Relaxed surfaces of Ta3Nb5 (P4/mmm)

Miller indices refer to the conventional cell with roughly a = 3.3 Å, c = 13.3 Å. A slab's termination, or an adsorbate's site, needn't be the most stable one. Unless it was free, the lattice is the bulk crystal's, which may come from another functional.

A (110) slab (40 Nb and 24 Ta atoms), relaxed in r2SCAN with the first 32 atoms held:
64
Lattice="9.3433 0 0 0 13.2273 0 0 0 21.9075" pbc="T T F"
Nb 0 1.682 6.274
Nb 4.672 1.682 6.274
Nb 2.336 3.273 6.28
Nb 7.007 3.273 6.28
Nb 2.336 6.614 6.262
Nb 7.007 6.614 6.262
Nb 2.336 9.954 6.28
Nb 7.007 9.954 6.28
Nb 0 11.545 6.274
Nb 4.672 11.545 6.274
Ta 2.336 0 6.393
Ta 7.007 0 6.393
Ta 0 4.982 6.37
Ta 4.672 4.982 6.37
Ta 0 8.246 6.37
Ta 4.672 8.246 6.37
Ta 0 0 8.524
Ta 4.672 0 8.524
Nb 2.336 1.673 8.537
Nb 7.007 1.673 8.537
Nb 0 3.292 8.531
Nb 4.672 3.292 8.531
Ta 2.336 4.964 8.526
Ta 7.007 4.964 8.526
Nb 0 6.614 8.548
Nb 4.672 6.614 8.548
Ta 2.336 8.264 8.526
Ta 7.007 8.264 8.526
Nb 0 9.935 8.531
Nb 4.672 9.935 8.531
Nb 2.336 11.555 8.537
Nb 7.007 11.555 8.537
Ta 2.336 0 10.877
Ta 7.007 0 10.879
Nb 0 1.671 10.868
Nb 4.671 1.671 10.868
Nb 2.336 3.291 10.875
Nb 7.007 3.291 10.876
Ta 0 4.964 10.878
Ta 4.671 4.964 10.878
Nb 2.336 6.614 10.857
Nb 7.007 6.614 10.856
Ta 0 8.264 10.878
Ta 4.671 8.264 10.878
Nb 2.336 9.936 10.875
Nb 7.007 9.936 10.876
Nb 0 11.556 10.868
Nb 4.671 11.556 10.868
Ta 0.001 0 13.012
Ta 4.67 0 13.012
Ta 2.336 4.981 13.026
Ta 7.007 4.982 13.025
Ta 2.336 8.246 13.026
Ta 7.007 8.245 13.025
Nb 2.336 1.679 13.121
Nb 7.007 1.679 13.121
Nb 0 3.272 13.108
Nb 4.671 3.272 13.108
Nb 0.002 6.614 13.133
Nb 4.67 6.614 13.133
Nb 0 9.955 13.108
Nb 4.671 9.955 13.108
Nb 2.336 11.548 13.121
Nb 7.007 11.548 13.121

A (110) slab with Nb16 beyond the crystal's formula (31 Nb and 9 Ta atoms), relaxed in r2SCAN:
40
Lattice="4.6716 0 0 0 13.2273 0 0 0 24.2433" pbc="T T F"
Nb 0 1.648 7.548
Nb 0 11.579 7.548
Nb 2.336 0 7.601
Nb 2.336 3.31 7.553
Nb 0 4.952 7.589
Nb 2.336 6.614 7.552
Nb 0 8.275 7.589
Nb 2.336 9.917 7.553
Ta 0 0 9.81
Nb 2.336 1.668 9.785
Nb 0 3.293 9.784
Ta 2.336 4.967 9.807
Nb 0 6.614 9.784
Ta 2.336 8.26 9.807
Nb 0 9.934 9.784
Nb 2.336 11.56 9.785
Ta 2.336 0 12.122
Nb 0 1.672 12.122
Nb 2.336 3.285 12.122
Ta 0 4.965 12.122
Nb 2.336 6.614 12.122
Ta 0 8.262 12.122
Nb 2.336 9.942 12.122
Nb 0 11.555 12.122
Ta 0 0 14.433
Ta 2.336 4.967 14.436
Ta 2.336 8.26 14.436
Nb 2.336 1.668 14.458
Nb 0 3.293 14.459
Nb 0 6.614 14.459
Nb 0 9.934 14.459
Nb 2.336 11.56 14.458
Nb 2.336 0 16.642
Nb 0 1.648 16.696
Nb 2.336 3.31 16.69
Nb 0 4.952 16.654
Nb 2.336 6.614 16.692
Nb 0 8.275 16.654
Nb 2.336 9.917 16.69
Nb 0 11.579 16.696

A (110) slab with Nb14Ta2 beyond the crystal's formula (29 Nb and 11 Ta atoms), relaxed in r2SCAN:
40
Lattice="4.6716 0 0 0 13.2273 0 0 0 24.2433" pbc="T T F"
Nb 0 1.656 7.529
Nb 2.336 3.283 7.549
Nb 2.336 6.614 7.545
Nb 2.336 9.945 7.549
Nb 0 11.571 7.529
Ta 2.336 0 7.637
Nb 0 4.952 7.596
Nb 0 8.276 7.596
Ta 0 0 9.785
Nb 2.336 1.675 9.801
Nb 0 3.295 9.786
Ta 2.336 4.969 9.799
Nb 0 6.614 9.784
Ta 2.336 8.258 9.799
Nb 0 9.933 9.786
Nb 2.336 11.552 9.801
Ta 2.336 0 12.122
Nb 0 1.662 12.122
Nb 2.336 3.301 12.122
Ta 0 4.97 12.122
Nb 2.336 6.614 12.122
Ta 0 8.257 12.122
Nb 2.336 9.926 12.122
Nb 0 11.565 12.122
Nb 2.336 1.675 14.442
Ta 2.336 4.969 14.444
Ta 2.336 8.258 14.444
Nb 2.336 11.552 14.442
Ta 0 0 14.458
Nb 0 3.295 14.457
Nb 0 6.614 14.46
Nb 0 9.933 14.457
Ta 2.336 0 16.606
Nb 0 4.952 16.647
Nb 0 8.276 16.647
Nb 0 1.656 16.714
Nb 2.336 3.283 16.694
Nb 2.336 6.614 16.698
Nb 2.336 9.945 16.694
Nb 0 11.571 16.714

A (110) slab with Nb16 beyond the crystal's formula (56 Nb and 24 Ta atoms), relaxed in r2SCAN:
80
Lattice="9.3433 0 0 0 13.2273 0 0 0 24.2433" pbc="T T F"
Nb 0.005 1.655 7.536
Nb 4.669 1.677 7.532
Nb 2.334 3.302 7.546
Nb 7.014 3.283 7.545
Nb 2.318 6.614 7.529
Nb 7.027 6.614 7.528
Nb 2.334 9.925 7.546
Nb 7.014 9.944 7.545
Nb 0.005 11.573 7.536
Nb 4.669 11.551 7.532
Nb 2.337 0 7.608
Ta 7.001 0 7.642
Ta 4.677 4.976 7.625
Nb 9.342 4.955 7.591
Ta 4.677 8.251 7.625
Nb 9.342 8.272 7.591
Ta 4.679 0 9.788
Ta 9.334 0 9.794
Nb 2.336 1.667 9.785
Nb 7.007 1.676 9.803
Nb 0 3.296 9.785
Nb 4.673 3.284 9.793
Ta 2.345 4.967 9.792
Ta 6.999 4.968 9.791
Nb 0 6.614 9.791
Nb 4.673 6.614 9.811
Ta 2.345 8.26 9.792
Ta 6.999 8.259 9.791
Nb 0 9.931 9.785
Nb 4.673 9.943 9.793
Nb 2.336 11.561 9.785
Nb 7.007 11.552 9.803
Ta 2.333 0 12.112
Ta 7.01 0 12.132
Nb 0 1.665 12.122
Nb 4.672 1.655 12.122
Nb 2.332 3.296 12.116
Nb 7.011 3.296 12.127
Ta 0 4.962 12.122
Ta 4.672 4.956 12.122
Nb 2.328 6.614 12.121
Nb 7.015 6.614 12.123
Ta 0 8.265 12.122
Ta 4.672 8.271 12.122
Nb 2.332 9.931 12.116
Nb 7.011 9.931 12.127
Nb 0 11.562 12.122
Nb 4.672 11.573 12.122
Ta 0.009 0 14.449
Nb 2.336 1.676 14.441
Nb 4.671 3.284 14.45
Nb 4.67 6.614 14.433
Nb 4.671 9.943 14.45
Nb 2.336 11.552 14.441
Ta 4.664 0 14.456
Nb 7.007 1.667 14.459
Nb 0 3.296 14.458
Ta 2.344 4.968 14.452
Ta 6.998 4.967 14.451
Nb 0 6.614 14.452
Ta 2.344 8.259 14.452
Ta 6.998 8.26 14.451
Nb 0 9.931 14.458
Nb 7.007 11.561 14.459
Ta 2.343 0 16.602
Nb 7.007 0 16.635
Ta 4.666 4.976 16.619
Ta 4.666 8.251 16.619
Nb 4.675 1.677 16.711
Nb 9.338 1.655 16.707
Nb 2.329 3.283 16.699
Nb 7.009 3.302 16.697
Nb 0.001 4.955 16.652
Nb 2.316 6.614 16.716
Nb 7.025 6.614 16.715
Nb 0.001 8.272 16.652
Nb 2.329 9.944 16.699
Nb 7.009 9.925 16.697
Nb 4.675 11.551 16.711
Nb 9.338 11.573 16.707

A (110) slab with Nb7Ta beyond the crystal's formula (27 Nb and 13 Ta atoms), relaxed in r2SCAN:
40
Lattice="4.6716 0 0 0 13.2273 0 0 0 24.2433" pbc="T T F"
Nb 0 1.675 7.538
Nb 2.336 3.307 7.54
Nb 2.336 6.614 7.511
Nb 2.336 9.921 7.54
Nb 0 11.552 7.538
Nb 2.336 0 7.613
Ta 0 4.978 7.621
Ta 0 8.25 7.621
Ta 0 0 9.794
Nb 2.336 1.667 9.784
Nb 0 3.285 9.793
Ta 2.336 4.967 9.785
Nb 0 6.614 9.817
Ta 2.336 8.26 9.785
Nb 0 9.943 9.793
Nb 2.336 11.561 9.784
Ta 2.336 0 12.122
Nb 0 1.654 12.122
Nb 2.336 3.288 12.122
Ta 0 4.945 12.122
Nb 2.336 6.614 12.122
Ta 0 8.283 12.122
Nb 2.336 9.939 12.122
Nb 0 11.573 12.122
Ta 0 0 14.449
Nb 0 6.614 14.426
Nb 2.336 1.667 14.459
Nb 0 3.285 14.45
Ta 2.336 4.967 14.459
Ta 2.336 8.26 14.459
Nb 0 9.943 14.45
Nb 2.336 11.561 14.459
Nb 2.336 0 16.63
Ta 0 4.978 16.622
Ta 0 8.25 16.622
Nb 0 1.675 16.705
Nb 2.336 3.307 16.703
Nb 2.336 6.614 16.733
Nb 2.336 9.921 16.703
Nb 0 11.552 16.705

A (110) slab (25 Nb and 15 Ta atoms), relaxed in r2SCAN:
40
Lattice="4.6716 0 0 0 13.2273 0 0 0 24.2433" pbc="T T F"
Nb 0 1.682 7.521
Nb 2.336 3.277 7.537
Nb 2.336 6.614 7.502
Nb 2.336 9.95 7.537
Nb 0 11.545 7.521
Ta 2.336 0 7.646
Ta 0 4.978 7.623
Ta 0 8.249 7.623
Ta 0 0 9.77
Nb 2.336 1.675 9.801
Nb 0 3.287 9.792
Ta 2.336 4.969 9.774
Nb 0 6.614 9.814
Ta 2.336 8.258 9.774
Nb 0 9.941 9.792
Nb 2.336 11.552 9.801
Ta 2.336 0 12.122
Nb 0 1.648 12.122
Nb 2.336 3.307 12.122
Ta 0 4.953 12.122
Nb 2.336 6.614 12.122
Ta 0 8.274 12.122
Nb 2.336 9.92 12.122
Nb 0 11.579 12.122
Nb 2.336 1.675 14.442
Nb 0 6.614 14.429
Nb 2.336 11.552 14.442
Ta 0 0 14.473
Nb 0 3.287 14.451
Ta 2.336 4.969 14.469
Ta 2.336 8.258 14.469
Nb 0 9.941 14.451
Ta 2.336 0 16.598
Ta 0 4.978 16.62
Ta 0 8.249 16.62
Nb 0 1.682 16.723
Nb 2.336 3.277 16.707
Nb 2.336 6.614 16.742
Nb 2.336 9.95 16.707
Nb 0 11.545 16.723

A (110) slab with Nb5Ta beyond the crystal's formula (50 Nb and 28 Ta atoms), relaxed in r2SCAN:
78
Lattice="9.3433 0 0 0 13.2273 0 0 0 24.2433" pbc="T T F"
Nb 7.007 3.314 7.536
Nb 2.336 3.447 7.534
Nb 2.336 6.614 7.529
Nb 7.007 6.614 7.536
Nb 2.336 9.781 7.534
Nb 7.007 9.913 7.536
Ta 7.007 0 7.61
Nb 4.744 1.674 7.627
Nb 9.271 1.674 7.627
Ta 4.687 4.963 7.613
Ta 9.328 4.963 7.613
Ta 4.687 8.265 7.613
Ta 9.328 8.265 7.613
Nb 4.744 11.553 7.627
Nb 9.271 11.553 7.627
Nb 2.336 1.626 9.595
Nb 2.336 11.601 9.595
Ta 4.737 0 9.818
Ta 9.278 0 9.818
Nb 7.007 1.668 9.822
Nb 4.68 3.282 9.801
Nb 9.335 3.282 9.801
Ta 2.336 4.95 9.814
Ta 7.007 4.961 9.805
Nb 4.674 6.614 9.814
Nb 9.341 6.614 9.814
Ta 2.336 8.277 9.814
Ta 7.007 8.267 9.805
Nb 4.68 9.945 9.801
Nb 9.335 9.945 9.801
Nb 7.007 11.559 9.822
Ta 2.336 0 11.975
Nb 0 1.666 12.122
Nb 4.672 1.666 12.122
Nb 2.336 3.25 12.095
Nb 7.007 3.25 12.148
Ta 0 4.948 12.122
Ta 4.672 4.948 12.122
Nb 2.336 6.614 12.125
Nb 7.007 6.614 12.118
Ta 0 8.28 12.122
Ta 4.672 8.28 12.122
Nb 2.336 9.978 12.095
Nb 7.007 9.978 12.148
Nb 0 11.561 12.122
Nb 4.672 11.561 12.122
Ta 7.007 0 12.269
Ta 0.065 0 14.425
Ta 4.606 0 14.425
Nb 2.336 1.668 14.421
Nb 0.008 3.282 14.443
Nb 4.664 3.282 14.443
Ta 2.336 4.961 14.438
Ta 7.007 4.95 14.429
Nb 0.002 6.614 14.43
Nb 4.669 6.614 14.43
Ta 2.336 8.267 14.438
Ta 7.007 8.277 14.429
Nb 0.008 9.945 14.443
Nb 4.664 9.945 14.443
Nb 2.336 11.559 14.421
Nb 7.007 1.626 14.649
Nb 7.007 11.601 14.649
Ta 2.336 0 16.633
Nb 0.072 1.674 16.617
Nb 4.599 1.674 16.617
Ta 0.015 4.963 16.63
Ta 4.656 4.963 16.63
Ta 0.015 8.265 16.63
Ta 4.656 8.265 16.63
Nb 0.072 11.553 16.617
Nb 4.599 11.553 16.617
Nb 2.336 3.314 16.707
Nb 7.007 3.447 16.709
Nb 2.336 6.614 16.707
Nb 7.007 6.614 16.714
Nb 7.007 9.781 16.709
Nb 2.336 9.913 16.707

A (110) slab with Ta16 beyond the crystal's formula (15 Nb and 25 Ta atoms), relaxed in r2SCAN:
40
Lattice="4.6716 0 0 0 13.2273 0 0 0 24.2433" pbc="T T F"
Ta 0 1.635 7.544
Ta 2.336 6.614 7.542
Ta 0 11.592 7.544
Ta 2.336 0 7.602
Ta 2.336 3.328 7.55
Ta 0 4.94 7.592
Ta 0 8.287 7.592
Ta 2.336 9.9 7.55
Ta 0 0 9.802
Nb 2.336 1.672 9.781
Nb 0 3.288 9.783
Ta 2.336 4.971 9.797
Nb 0 6.614 9.782
Ta 2.336 8.256 9.797
Nb 0 9.94 9.783
Nb 2.336 11.556 9.781
Ta 2.336 0 12.122
Nb 0 1.67 12.122
Nb 2.336 3.291 12.122
Ta 0 4.96 12.122
Nb 2.336 6.614 12.122
Ta 0 8.267 12.122
Nb 2.336 9.937 12.122
Nb 0 11.558 12.122
Ta 0 0 14.442
Ta 2.336 4.971 14.446
Ta 2.336 8.256 14.446
Nb 2.336 1.672 14.462
Nb 0 3.288 14.461
Nb 0 6.614 14.462
Nb 0 9.94 14.461
Nb 2.336 11.556 14.462
Ta 2.336 0 16.641
Ta 0 1.635 16.7
Ta 2.336 3.328 16.693
Ta 0 4.94 16.652
Ta 2.336 6.614 16.702
Ta 0 8.287 16.652
Ta 2.336 9.9 16.693
Ta 0 11.592 16.7
